Relaxed structures from a DFT study of the fcc Ir(111) / CsCl-type RhAl(110) junction

They can include metastable forms and reference structures, such as a clean host or a free molecule. Learned potentials proposed many of the starting structures, and made any amorphous part.

The stack (40 Al, 75 Ir and 40 Rh atoms), relaxed in r2SCAN under constraints:
155
Lattice="7.2446 0 0 2.5005 13.5532 0 0 0 33" pbc="T T F"
Ir 4.129 0.622 6.5
Ir 6.711 1.526 6.5
Ir 2.048 2.429 6.5
Ir 4.629 3.333 6.5
Ir 7.211 4.236 6.5
Ir 2.548 5.14 6.5
Ir 5.129 6.043 6.5
Ir 7.711 6.947 6.5
Ir 3.048 7.85 6.5
Ir 5.629 8.754 6.5
Ir 8.211 9.657 6.5
Ir 3.548 10.561 6.5
Ir 6.129 11.465 6.5
Ir 8.711 12.368 6.5
Ir 4.048 13.272 6.5
Ir 5.685 0.317 8.707
Ir 1.022 1.22 8.707
Ir 3.603 2.124 8.707
Ir 6.185 3.027 8.707
Ir 1.522 3.931 8.707
Ir 4.103 4.835 8.707
Ir 6.685 5.738 8.707
Ir 2.022 6.642 8.707
Ir 4.604 7.545 8.707
Ir 7.185 8.449 8.707
Ir 2.522 9.352 8.707
Ir 5.104 10.256 8.707
Ir 7.685 11.159 8.707
Ir 3.022 12.063 8.707
Ir 5.604 12.967 8.707
Ir 7.235 0.005 10.88
Ir 2.581 0.91 10.88
Ir 5.162 1.82 10.883
Ir 0.504 2.725 10.888
Ir 3.087 3.635 10.894
Ir 5.665 4.539 10.901
Ir 1.007 5.442 10.902
Ir 3.576 6.345 10.911
Ir 6.166 7.243 10.906
Ir 8.731 8.144 10.914
Ir 4.077 9.043 10.902
Ir 6.647 9.943 10.905
Ir 9.234 10.842 10.892
Ir 4.567 11.749 10.889
Ir 7.155 12.65 10.882
Ir 4.13 0.608 13.089
Ir 6.734 1.507 13.06
Ir 2.066 2.419 13.098
Ir 4.657 3.318 13.078
Ir 7.235 4.222 13.115
Ir 2.563 5.132 13.112
Ir 5.142 6.029 13.138
Ir 7.714 6.933 13.139
Ir 3.046 7.837 13.146
Ir 5.621 8.739 13.14
Ir 8.203 9.64 13.126
Ir 3.533 10.55 13.12
Ir 6.13 11.45 13.086
Ir 8.699 12.353 13.097
Ir 4.058 13.256 13.062
Ir 5.664 0.347 15.251
Ir 1.028 1.209 15.252
Ir 3.609 2.118 15.262
Ir 6.211 2.988 15.283
Ir 1.54 3.896 15.291
Ir 4.133 4.787 15.346
Ir 6.7 5.692 15.298
Ir 4.607 7.531 15.291
Ir 2.498 9.38 15.293
Ir 5.079 10.322 15.344
Ir 7.644 11.188 15.286
Ir 2.987 12.123 15.282
Ir 5.578 12.981 15.261
Ir 2.056 6.638 15.444
Ir 7.181 8.479 15.438
Al 3.431 10.877 17.445
Al 8.288 12.585 17.445
Al 3.35 0.766 17.467
Al 0.916 2.501 17.461
Al 5.776 4.212 17.466
Al 3.41 5.871 17.527
Al 5.802 9.219 17.512
Rh 5.752 1.639 17.618
Rh 3.347 3.37 17.614
Rh 0.974 5.086 17.628
Rh 5.837 6.755 17.644
Al 8.229 7.546 17.575
Rh 3.385 8.345 17.648
Rh 8.24 10.011 17.639
Rh 5.853 11.725 17.625
Rh 3.435 13.458 17.624
Al 6.971 0.769 19.641
Rh 2.143 1.621 19.669
Al 4.555 2.468 19.65
Rh 6.981 3.322 19.679
Al 2.153 4.16 19.676
Rh 4.586 5.013 19.708
Al 7.005 5.852 19.704
Al 4.605 7.545 19.711
Al 2.205 9.238 19.705
Rh 4.622 10.077 19.706
Al 7.053 10.93 19.678
Rh 2.224 11.768 19.677
Al 4.646 12.623 19.651
Rh 7.06 13.468 19.668
Rh 2.186 6.698 19.753
Rh 7.023 8.392 19.753
Al 3.353 0.767 21.782
Rh 5.772 1.614 21.793
Al 0.946 2.459 21.788
Rh 3.368 3.305 21.802
Al 5.789 4.151 21.803
Rh 0.963 4.996 21.818
Al 3.387 5.845 21.819
Rh 5.804 6.694 21.825
Al 8.225 7.545 21.826
Rh 3.403 8.396 21.825
Al 5.818 9.244 21.818
Rh 8.243 10.093 21.818
Al 3.417 10.938 21.801
Rh 5.837 11.783 21.802
Al 8.259 12.63 21.787
Rh 3.433 13.475 21.793
Al 6.975 0.768 23.92
Rh 2.151 1.615 23.92
Al 4.571 2.462 23.92
Rh 6.991 3.309 23.92
Al 2.167 4.156 23.92
Rh 4.587 5.003 23.92
Al 7.007 5.85 23.92
Rh 2.183 6.697 23.92
Al 4.603 7.544 23.92
Rh 7.023 8.391 23.92
Al 2.199 9.239 23.92
Rh 4.619 10.086 23.92
Al 7.039 10.933 23.92
Rh 2.215 11.78 23.92
Al 4.635 12.627 23.92
Rh 7.055 13.474 23.92
Al 3.353 0.768 26.043
Rh 5.773 1.615 26.043
Al 0.948 2.462 26.043
Rh 3.369 3.309 26.043
Al 5.789 4.156 26.043
Rh 0.964 5.003 26.043
Al 3.385 5.85 26.043
Rh 5.805 6.697 26.043
Al 8.225 7.544 26.043
Rh 3.401 8.391 26.043
Al 5.821 9.239 26.043
Rh 8.241 10.086 26.043
Al 3.417 10.933 26.043
Rh 5.837 11.78 26.043
Al 8.257 12.627 26.043
Rh 3.433 13.474 26.043

The stack (40 Al, 74 Ir and 40 Rh atoms), relaxed in r2SCAN under constraints:
154
Lattice="7.2446 0 0 2.5005 13.5532 0 0 0 33" pbc="T T F"
Ir 4.129 0.622 6.5
Ir 6.711 1.526 6.5
Ir 2.048 2.429 6.5
Ir 4.629 3.333 6.5
Ir 7.211 4.236 6.5
Ir 2.548 5.14 6.5
Ir 5.129 6.043 6.5
Ir 7.711 6.947 6.5
Ir 3.048 7.85 6.5
Ir 5.629 8.754 6.5
Ir 8.211 9.657 6.5
Ir 3.548 10.561 6.5
Ir 6.129 11.465 6.5
Ir 8.711 12.368 6.5
Ir 4.048 13.272 6.5
Ir 5.685 0.317 8.707
Ir 1.022 1.22 8.707
Ir 3.603 2.124 8.707
Ir 6.185 3.027 8.707
Ir 1.522 3.931 8.707
Ir 4.103 4.835 8.707
Ir 6.685 5.738 8.707
Ir 2.022 6.642 8.707
Ir 4.604 7.545 8.707
Ir 7.185 8.449 8.707
Ir 2.522 9.352 8.707
Ir 5.104 10.256 8.707
Ir 7.685 11.159 8.707
Ir 3.022 12.063 8.707
Ir 5.604 12.967 8.707
Ir 2.575 0.909 10.875
Ir 5.158 1.813 10.878
Ir 0.502 2.72 10.877
Ir 3.085 3.63 10.884
Ir 5.674 4.534 10.886
Ir 1.011 5.448 10.896
Ir 3.585 6.346 10.905
Ir 6.171 7.253 10.909
Ir 8.74 8.153 10.918
Ir 4.077 9.051 10.909
Ir 6.649 9.947 10.92
Ir 9.236 10.844 10.901
Ir 4.562 11.754 10.895
Ir 7.154 12.647 10.882
Ir 9.73 13.552 10.881
Ir 4.114 0.598 13.085
Ir 6.722 1.504 13.052
Ir 2.056 2.419 13.078
Ir 4.657 3.319 13.058
Ir 7.244 4.219 13.09
Ir 2.575 5.136 13.086
Ir 5.16 6.025 13.108
Ir 7.749 6.966 13.139
Ir 6.107 11.445 13.107
Ir 8.696 12.323 13.116
Ir 4.038 13.254 13.069
Ir 3.05 7.862 13.17
Ir 5.605 8.752 13.151
Ir 8.233 9.643 13.177
Ir 3.519 10.531 13.153
Ir 1.007 1.229 15.243
Ir 3.592 2.14 15.234
Ir 6.203 3.006 15.243
Ir 5.651 0.364 15.254
Ir 1.534 3.918 15.263
Ir 4.14 4.785 15.287
Ir 6.721 5.695 15.278
Ir 4.67 7.479 15.269
Ir 7.612 11.217 15.276
Ir 2.954 12.137 15.303
Ir 5.538 12.986 15.26
Ir 2.094 6.616 15.366
Ir 7.219 8.448 15.41
Ir 5.065 10.278 15.379
Al 3.586 0.811 17.431
Al 5.971 4.276 17.44
Al 3.615 10.967 17.438
Al 8.495 12.642 17.414
Al 1.142 2.551 17.45
Al 3.596 5.972 17.46
Al 8.454 7.646 17.498
Rh 3.615 8.487 17.534
Al 6.025 9.305 17.511
Rh 5.977 1.687 17.601
Rh 3.553 3.419 17.592
Rh 1.165 5.147 17.599
Rh 6.043 6.843 17.596
Rh 8.443 10.115 17.576
Rh 6.048 11.785 17.593
Rh 3.655 13.509 17.6
Al 7.19 0.839 19.617
Rh 2.361 1.688 19.639
Al 4.771 2.541 19.614
Rh 7.189 3.393 19.645
Al 2.361 4.238 19.63
Al 4.794 7.635 19.629
Al 2.412 9.315 19.639
Al 7.267 10.995 19.632
Al 4.86 12.696 19.634
Rh 7.273 13.534 19.64
Rh 4.787 5.097 19.653
Al 7.204 5.93 19.655
Rh 2.39 6.789 19.676
Rh 7.234 8.466 19.705
Rh 4.824 10.155 19.682
Rh 2.431 11.841 19.655
Al 3.563 0.842 21.748
Al 1.156 2.536 21.749
Rh 5.98 1.69 21.756
Rh 3.577 3.385 21.759
Al 5.995 4.231 21.757
Rh 1.173 5.078 21.768
Al 3.594 5.926 21.766
Rh 6.009 6.771 21.775
Al 8.435 7.62 21.778
Rh 3.609 8.467 21.774
Al 6.027 9.315 21.775
Rh 8.452 10.165 21.774
Al 3.624 11.01 21.768
Rh 6.047 11.856 21.767
Al 8.466 12.703 21.755
Rh 3.641 13.549 21.76
Al 7.183 0.843 23.878
Rh 2.359 1.69 23.878
Al 4.779 2.538 23.878
Rh 7.199 3.385 23.878
Al 2.375 4.232 23.878
Rh 4.795 5.079 23.878
Al 7.215 5.926 23.878
Rh 2.391 6.773 23.878
Al 4.811 7.62 23.878
Rh 7.231 8.467 23.878
Al 2.407 9.314 23.878
Rh 4.827 10.161 23.878
Al 7.247 11.008 23.878
Rh 2.423 11.855 23.878
Al 4.843 12.702 23.878
Rh 7.263 13.55 23.878
Al 3.561 0.843 26.001
Rh 5.981 1.69 26.001
Al 1.157 2.538 26.001
Rh 3.577 3.385 26.001
Al 5.997 4.232 26.001
Rh 1.173 5.079 26.001
Al 3.593 5.926 26.001
Rh 6.013 6.773 26.001
Al 8.433 7.62 26.001
Rh 3.609 8.467 26.001
Al 6.029 9.314 26.001
Rh 8.449 10.161 26.001
Al 3.625 11.008 26.001
Rh 6.045 11.855 26.001
Al 8.466 12.702 26.001
Rh 3.641 13.55 26.001

The stack (40 Al, 74 Ir and 40 Rh atoms), relaxed in r2SCAN under constraints:
154
Lattice="7.2446 0 0 2.5005 13.5532 0 0 0 33" pbc="T T F"
Ir 4.129 0.622 6.5
Ir 6.711 1.526 6.5
Ir 2.048 2.429 6.5
Ir 4.629 3.333 6.5
Ir 7.211 4.236 6.5
Ir 2.548 5.14 6.5
Ir 5.129 6.043 6.5
Ir 7.711 6.947 6.5
Ir 3.048 7.85 6.5
Ir 5.629 8.754 6.5
Ir 8.211 9.657 6.5
Ir 3.548 10.561 6.5
Ir 6.129 11.465 6.5
Ir 8.711 12.368 6.5
Ir 4.048 13.272 6.5
Ir 5.685 0.317 8.707
Ir 1.022 1.22 8.707
Ir 3.603 2.124 8.707
Ir 6.185 3.027 8.707
Ir 1.522 3.931 8.707
Ir 4.103 4.835 8.707
Ir 6.685 5.738 8.707
Ir 2.022 6.642 8.707
Ir 4.604 7.545 8.707
Ir 7.185 8.449 8.707
Ir 2.522 9.352 8.707
Ir 5.104 10.256 8.707
Ir 7.685 11.159 8.707
Ir 3.022 12.063 8.707
Ir 5.604 12.967 8.707
Ir 7.248 0.025 10.896
Ir 2.591 0.921 10.9
Ir 5.157 1.827 10.908
Ir 0.506 2.724 10.901
Ir 3.07 3.623 10.908
Ir 5.659 4.526 10.898
Ir 8.229 5.427 10.902
Ir 3.568 6.33 10.891
Ir 6.152 7.235 10.89
Ir 8.732 8.134 10.881
Ir 4.073 9.043 10.882
Ir 6.662 9.944 10.883
Ir 9.242 10.857 10.886
Ir 4.586 11.758 10.887
Ir 7.172 12.666 10.894
Ir 4.142 0.612 13.112
Ir 6.723 1.515 13.13
Ir 2.048 2.421 13.135
Ir 4.626 3.321 13.133
Ir 7.202 4.225 13.129
Ir 2.537 5.132 13.113
Ir 5.126 6.053 13.122
Ir 7.696 6.963 13.111
Ir 3.008 7.847 13.106
Ir 5.664 8.73 13.076
Ir 8.199 9.624 13.104
Ir 3.573 10.535 13.063
Ir 6.157 11.43 13.107
Ir 8.741 12.353 13.074
Ir 4.072 13.253 13.113
Ir 4.577 7.601 15.248
Ir 2.498 9.379 15.229
Ir 5.132 10.222 15.243
Ir 7.679 11.15 15.242
Ir 5.725 0.278 15.35
Ir 1.042 1.179 15.283
Ir 6.172 3.032 15.279
Ir 4.068 4.878 15.284
Ir 6.663 5.799 15.285
Ir 1.976 6.685 15.267
Ir 3.055 12.008 15.277
Ir 5.631 12.921 15.285
Ir 3.628 2.127 15.435
Ir 1.508 3.967 15.4
Al 7.321 9.729 17.276
Al 4.978 6.349 17.398
Al 2.553 8.054 17.42
Al 4.917 11.512 17.438
Al 4.917 1.323 17.522
Al 2.49 3.005 17.548
Al 7.326 4.672 17.465
Rh 7.41 7.211 17.531
Al 2.545 13.214 17.454
Rh 2.484 0.547 17.607
Rh 7.341 2.193 17.625
Rh 4.9 3.796 17.623
Rh 2.516 5.472 17.605
Rh 4.939 8.926 17.585
Rh 2.493 10.657 17.589
Rh 7.353 12.391 17.588
Rh 6.126 5.549 19.65
Al 1.305 6.405 19.614
Rh 3.733 7.233 19.637
Al 6.163 8.091 19.585
Rh 8.56 8.938 19.621
Al 3.73 9.786 19.606
Rh 6.149 10.637 19.627
Al 8.552 11.48 19.619
Rh 6.093 0.474 19.69
Al 1.268 1.316 19.681
Rh 3.692 2.161 19.727
Al 6.114 3.011 19.682
Rh 1.284 3.86 19.713
Al 3.713 4.703 19.67
Rh 3.74 12.337 19.651
Al 6.16 13.171 19.653
Al 2.517 8.095 21.739
Al 7.358 9.782 21.74
Al 4.956 11.471 21.749
Rh 2.468 0.459 21.786
Al 4.893 1.31 21.788
Rh 7.31 2.161 21.792
Al 2.486 3.013 21.791
Rh 4.91 3.863 21.789
Al 7.325 4.713 21.776
Rh 2.503 5.561 21.777
Al 4.923 6.405 21.759
Rh 7.341 7.247 21.756
Rh 4.939 8.937 21.752
Rh 2.533 10.631 21.757
Rh 7.374 12.321 21.771
Al 2.551 13.166 21.773
Rh 6.092 0.468 23.883
Al 1.268 1.315 23.883
Rh 3.688 2.162 23.883
Al 6.108 3.009 23.883
Rh 1.284 3.856 23.883
Al 3.704 4.703 23.883
Rh 6.124 5.55 23.883
Al 1.3 6.397 23.883
Rh 3.72 7.244 23.883
Al 6.14 8.091 23.883
Rh 8.561 8.939 23.883
Al 3.736 9.786 23.883
Rh 6.156 10.633 23.883
Al 8.577 11.48 23.883
Rh 3.752 12.327 23.883
Al 6.172 13.174 23.883
Rh 2.47 0.468 26.006
Al 4.89 1.315 26.006
Rh 7.31 2.162 26.006
Al 2.486 3.009 26.006
Rh 4.906 3.856 26.006
Al 7.326 4.703 26.006
Rh 2.502 5.55 26.006
Al 4.922 6.397 26.006
Rh 7.342 7.244 26.006
Al 2.518 8.091 26.006
Rh 4.938 8.939 26.006
Al 7.358 9.786 26.006
Rh 2.534 10.633 26.006
Al 4.954 11.48 26.006
Rh 7.375 12.327 26.006
Al 2.55 13.174 26.006

One of the parted halves (75 Ir atoms), relaxed in r2SCAN with the first 30 atoms held:
75
Lattice="7.2446 0 0 2.5005 13.5532 0 0 0 33" pbc="T T F"
Ir 4.129 0.622 6.5
Ir 6.711 1.526 6.5
Ir 2.048 2.429 6.5
Ir 4.629 3.333 6.5
Ir 7.211 4.236 6.5
Ir 2.548 5.14 6.5
Ir 5.129 6.043 6.5
Ir 7.711 6.947 6.5
Ir 3.048 7.85 6.5
Ir 5.629 8.754 6.5
Ir 8.211 9.657 6.5
Ir 3.548 10.561 6.5
Ir 6.129 11.465 6.5
Ir 8.711 12.368 6.5
Ir 4.048 13.272 6.5
Ir 5.685 0.317 8.707
Ir 1.022 1.22 8.707
Ir 3.603 2.124 8.707
Ir 6.185 3.027 8.707
Ir 1.522 3.931 8.707
Ir 4.103 4.835 8.707
Ir 6.685 5.738 8.707
Ir 2.022 6.642 8.707
Ir 4.604 7.545 8.707
Ir 7.185 8.449 8.707
Ir 2.522 9.352 8.707
Ir 5.104 10.256 8.707
Ir 7.685 11.159 8.707
Ir 3.022 12.063 8.707
Ir 5.604 12.967 8.707
Ir 7.24 0.013 10.902
Ir 2.577 0.917 10.902
Ir 5.159 1.82 10.902
Ir 7.741 2.723 10.902
Ir 3.078 3.627 10.902
Ir 5.659 4.531 10.902
Ir 8.241 5.434 10.902
Ir 3.578 6.338 10.902
Ir 6.16 7.241 10.902
Ir 8.741 8.144 10.902
Ir 4.078 9.048 10.903
Ir 6.66 9.952 10.902
Ir 9.241 10.855 10.903
Ir 4.578 11.759 10.902
Ir 7.16 12.662 10.902
Ir 4.132 0.612 13.108
Ir 6.714 1.515 13.109
Ir 2.051 2.42 13.109
Ir 4.634 3.323 13.108
Ir 7.215 4.226 13.108
Ir 2.552 5.13 13.109
Ir 5.134 6.033 13.108
Ir 7.716 6.936 13.108
Ir 3.053 7.841 13.108
Ir 5.634 8.744 13.109
Ir 8.215 9.647 13.108
Ir 3.552 10.551 13.109
Ir 6.133 11.454 13.108
Ir 8.715 12.358 13.108
Ir 4.051 13.262 13.108
Ir 5.691 0.306 15.263
Ir 1.028 1.21 15.263
Ir 3.61 2.112 15.263
Ir 6.192 3.017 15.263
Ir 1.529 3.92 15.262
Ir 4.11 4.824 15.263
Ir 6.693 5.727 15.262
Ir 2.029 6.631 15.263
Ir 4.612 7.533 15.263
Ir 7.193 8.438 15.263
Ir 2.529 9.34 15.263
Ir 5.11 10.245 15.263
Ir 7.692 11.148 15.262
Ir 3.028 12.052 15.262
Ir 5.61 12.955 15.262

One of the parted halves (40 Al and 40 Rh atoms), relaxed in r2SCAN with the first 32 atoms held:
80
Lattice="7.2446 0 0 2.5005 13.5532 0 0 0 33" pbc="T T F"
Al 6.975 0.768 23.92
Rh 2.151 1.615 23.92
Al 4.571 2.462 23.92
Rh 6.991 3.309 23.92
Al 2.167 4.156 23.92
Rh 4.587 5.003 23.92
Al 7.007 5.85 23.92
Rh 2.183 6.697 23.92
Al 4.603 7.544 23.92
Rh 7.023 8.391 23.92
Al 2.199 9.239 23.92
Rh 4.619 10.086 23.92
Al 7.039 10.933 23.92
Rh 2.215 11.78 23.92
Al 4.635 12.627 23.92
Rh 7.055 13.474 23.92
Al 3.353 0.768 26.043
Rh 5.773 1.615 26.043
Al 0.948 2.462 26.043
Rh 3.369 3.309 26.043
Al 5.789 4.156 26.043
Rh 0.964 5.003 26.043
Al 3.385 5.85 26.043
Rh 5.805 6.697 26.043
Al 8.225 7.544 26.043
Rh 3.401 8.391 26.043
Al 5.821 9.239 26.043
Rh 8.241 10.086 26.043
Al 3.417 10.933 26.043
Rh 5.837 11.78 26.043
Al 8.257 12.627 26.043
Rh 3.433 13.474 26.043
Al 3.351 0.766 17.471
Al 0.948 2.46 17.471
Al 5.788 4.154 17.47
Al 3.384 5.849 17.47
Al 8.224 7.543 17.47
Al 5.819 9.237 17.47
Al 3.415 10.932 17.47
Al 8.255 12.625 17.47
Rh 5.771 1.613 17.658
Rh 3.368 3.308 17.658
Rh 0.964 5.002 17.658
Rh 5.804 6.696 17.658
Rh 3.399 8.39 17.658
Rh 8.24 10.084 17.658
Rh 5.835 11.778 17.658
Rh 3.431 13.472 17.658
Al 6.974 0.767 19.658
Rh 2.15 1.614 19.725
Al 4.57 2.461 19.658
Rh 6.99 3.308 19.725
Al 2.166 4.155 19.658
Rh 4.586 5.002 19.725
Al 7.006 5.849 19.658
Rh 2.182 6.696 19.725
Al 4.602 7.543 19.658
Rh 7.022 8.39 19.725
Al 2.198 9.237 19.658
Rh 4.618 10.085 19.725
Al 7.038 10.932 19.658
Rh 2.213 11.779 19.725
Al 4.634 12.626 19.658
Rh 7.055 13.473 19.725
Al 3.352 0.767 21.801
Rh 5.772 1.614 21.812
Al 0.948 2.462 21.802
Rh 3.368 3.309 21.812
Al 5.789 4.156 21.801
Rh 0.964 5.003 21.812
Al 3.385 5.85 21.801
Rh 5.805 6.697 21.812
Al 8.225 7.544 21.801
Rh 3.4 8.391 21.813
Al 5.82 9.238 21.801
Rh 8.241 10.085 21.812
Al 3.416 10.932 21.801
Rh 5.837 11.779 21.812
Al 8.257 12.626 21.801
Rh 3.432 13.473 21.812
